Relaxed point defects in Hf9N6C4 (P-1)

Each is one defect in a periodic cell, named by the atoms that it adds and removes. Nearby atoms may have rearranged, and its site needn't be the most stable one. Unless it was free, the lattice is the bulk crystal's, which may come from another functional.

One interstitial He atom (C12HeHf27N18), relaxed in r2SCAN with the lattice free:
58
Lattice="0.0196 5.0614 -6.8728 7.483 6.1861 -0.0098 1.8461 -7.2968 -6.8758" pbc="T T T"
N 7.357 2.752 -13.033
Hf 5.532 1.729 -12.357
C 3.726 0.537 -11.702
N 2.855 -2.545 -11.58
Hf 1.848 -0.604 -11.068
Hf 8.391 2.532 -11.021
C 6.54 1.39 -10.302
C 7.482 4.482 -10.303
C 8.424 7.574 -10.304
Hf 4.689 0.252 -9.585
Hf 6.572 6.432 -9.584
Hf 3.748 -2.805 -9.53
Hf 5.633 3.382 -9.528
N 2.733 -0.855 -9.029
N 4.626 5.323 -9.016
C 1.871 -3.94 -8.893
C 3.755 2.241 -8.894
Hf 6.547 -1.97 -8.209
Hf 1.949 1.049 -8.239
Hf 7.55 1.05 -8.245
Hf 2.83 4.21 -8.202
Hf 8.423 4.211 -8.211
N 4.713 -3.223 -7.576
N 5.733 0.035 -7.573
N 0.993 2.97 -7.567
N 6.592 2.974 -7.572
N 7.607 6.212 -7.572
Hf 2.787 -4.239 -6.861
He 3.73 -1.142 -6.861
Hf 4.674 1.956 -6.862
Hf 6.559 8.13 -6.865
N 1.729 -2.319 -6.15
N 8.352 0.929 -6.161
N 3.626 3.869 -6.156
N 4.642 7.105 -6.153
N 2.748 0.939 -6.147
Hf 0.914 -0.314 -5.514
Hf 6.521 -0.309 -5.522
Hf 1.796 2.848 -5.482
Hf 7.394 2.852 -5.488
Hf 2.805 5.865 -5.518
C 5.59 1.657 -4.831
C 7.475 7.839 -4.833
N 4.728 -1.429 -4.695
N 6.605 4.756 -4.711
Hf 3.713 0.521 -4.194
Hf 5.6 6.699 -4.201
Hf 2.773 -2.535 -4.138
Hf 4.661 3.648 -4.143
C 1.865 -0.584 -3.423
C 2.808 2.507 -3.424
C 3.75 5.597 -3.425
Hf 0.955 1.365 -2.705
Hf 7.499 4.501 -2.657
N 6.493 6.443 -2.146
C 5.623 3.361 -2.024
Hf 3.819 2.165 -1.365
N 1.989 1.144 -0.691
